Relaxed surfaces of Mo3Te4 (R-3)

Miller indices refer to the conventional cell with roughly a = 10.2 Å, c = 11.7 Å. A slab's termination, or an adsorbate's site, needn't be the most stable one. Unless it was free, the lattice is the bulk crystal's, which may come from another functional.

A (10-11) slab with O added as an adsorbate (6 Mo, 1 O and 8 Te atoms), relaxed in RPBE with the first 7 atoms held:
15
Lattice="7.2923 0 0 -0.2696 7.2873 0 0 0 20.1439" pbc="T T F"
Te 4.976 2.466 6.112
Te 1.24 1.289 6.74
Mo 2.643 3.618 7.028
Te 3.937 6.083 7.107
Te 0.314 4.929 7.77
Mo 3.576 1.427 8.276
Mo 4.935 3.801 8.517
Mo 1.359 2.631 9.144
Mo 2.688 4.933 9.368
Te 5.887 1.511 9.827
Te 2.281 0.373 10.535
Te 4.982 5.041 10.947
Mo 3.787 2.587 11.374
Te 1.373 3.923 11.577
O 4.159 2.212 12.984

A (10-11) slab (6 Mo and 8 Te atoms), relaxed in RPBE with the first 7 atoms held:
14
Lattice="7.2923 0 0 -0.2696 7.2873 0 0 0 20.1439" pbc="T T F"
Te 4.976 2.466 6.112
Te 1.24 1.289 6.74
Mo 2.643 3.618 7.028
Te 3.937 6.083 7.107
Te 0.314 4.929 7.77
Mo 3.576 1.427 8.276
Mo 4.935 3.801 8.517
Mo 1.278 2.649 9.128
Mo 2.638 5.023 9.367
Te 5.903 1.521 9.873
Te 2.28 0.367 10.538
Mo 3.572 2.833 10.617
Te 4.973 5.161 10.904
Te 1.242 3.982 11.534

A (10-11) slab with N added as an adsorbate (12 Mo, 1 N and 16 Te atoms), relaxed in RPBE with the first 14 atoms held:
29
Lattice="7.2923 0 0 -0.2696 7.2873 0 0 0 27.4258" pbc="T T F"
Te 4.999 2.483 6.057
Te 1.322 1.285 6.715
Mo 2.703 3.604 7.055
Te 4.015 6.045 7.097
Te 0.397 4.914 7.847
Mo 3.645 1.393 8.258
Mo 5.026 3.759 8.511
Mo 1.387 2.589 9.151
Mo 2.746 4.983 9.394
Te 6.009 1.461 9.733
Te 2.379 0.334 10.517
Mo 3.692 2.784 10.666
Te 5.071 5.169 10.867
Te 1.293 3.953 11.553
Te 4.729 2.187 13.315
Te 0.977 0.92 14.035
Mo 2.325 3.327 14.275
Te 3.663 5.754 14.435
Te 0.037 4.608 15.267
Mo 3.304 1.149 15.509
Mo 4.63 3.474 15.759
Mo 1.086 2.281 16.429
Mo 2.423 4.592 16.694
Te 5.67 1.161 17.013
Te 2.093 0.011 17.797
Te 4.758 4.722 18.215
Mo 3.595 2.261 18.596
Te 1.136 3.499 18.919
N 4.075 1.907 20.159

A (10-11) slab with N added as an adsorbate (12 Mo, 1 N and 16 Te atoms), relaxed in RPBE with the first 14 atoms held:
29
Lattice="7.2923 0 0 -0.2696 7.2873 0 0 0 27.4258" pbc="T T F"
Te 4.999 2.483 6.057
Te 1.322 1.285 6.715
Mo 2.703 3.604 7.055
Te 4.015 6.045 7.097
Te 0.397 4.914 7.847
Mo 3.645 1.393 8.258
Mo 5.026 3.759 8.511
Mo 1.387 2.589 9.151
Mo 2.746 4.983 9.394
Te 6.009 1.461 9.733
Te 2.379 0.334 10.517
Mo 3.692 2.784 10.666
Te 5.071 5.169 10.867
Te 1.293 3.953 11.553
Te 4.572 2.271 13.383
Te 0.833 1.084 14.062
Mo 2.184 3.477 14.347
Te 3.479 5.907 14.498
Te -0.069 4.822 15.25
Mo 3.14 1.28 15.562
Mo 4.508 3.629 15.75
Mo 0.906 2.429 16.428
Mo 2.242 4.934 16.868
Te 5.481 1.311 17.112
Te 1.895 0.266 17.943
Mo 3.255 2.709 18.026
Te 4.878 5.089 18.004
Te 0.625 3.644 18.83
N 2.906 4.478 18.822

A (10-11) slab with C added as an adsorbate (1 C, 6 Mo and 8 Te atoms), relaxed in RPBE with the first 7 atoms held:
15
Lattice="7.2923 0 0 -0.2696 7.2873 0 0 0 20.1439" pbc="T T F"
Te 4.976 2.466 6.112
Te 1.24 1.289 6.74
Mo 2.643 3.618 7.028
Te 3.937 6.083 7.107
Te 0.314 4.929 7.77
Mo 3.576 1.427 8.276
Mo 4.935 3.801 8.517
Mo 1.306 2.626 9.117
Mo 2.589 5.109 9.36
Te 5.933 1.46 9.804
Te 2.181 0.376 10.553
Mo 3.66 2.692 10.664
Te 5.117 5.24 10.945
C 3.144 4.527 11.224
Te 1.159 3.912 11.666

A (10-11) slab with C added as an adsorbate (1 C, 6 Mo and 8 Te atoms), relaxed in RPBE with the first 7 atoms held:
15
Lattice="7.2923 0 0 -0.2696 7.2873 0 0 0 20.1439" pbc="T T F"
Te 4.976 2.466 6.112
Te 1.24 1.289 6.74
Mo 2.643 3.618 7.028
Te 3.937 6.083 7.107
Te 0.314 4.929 7.77
Mo 3.576 1.427 8.276
Mo 4.935 3.801 8.517
Mo 1.221 2.686 9.128
Mo 2.681 4.932 9.445
Te 5.937 1.458 9.787
C 2.09 1.296 10.051
Mo 3.661 2.684 10.68
Te 5.091 4.955 10.999
Te 2.506 7.168 11.323
Te 1.322 3.898 11.679
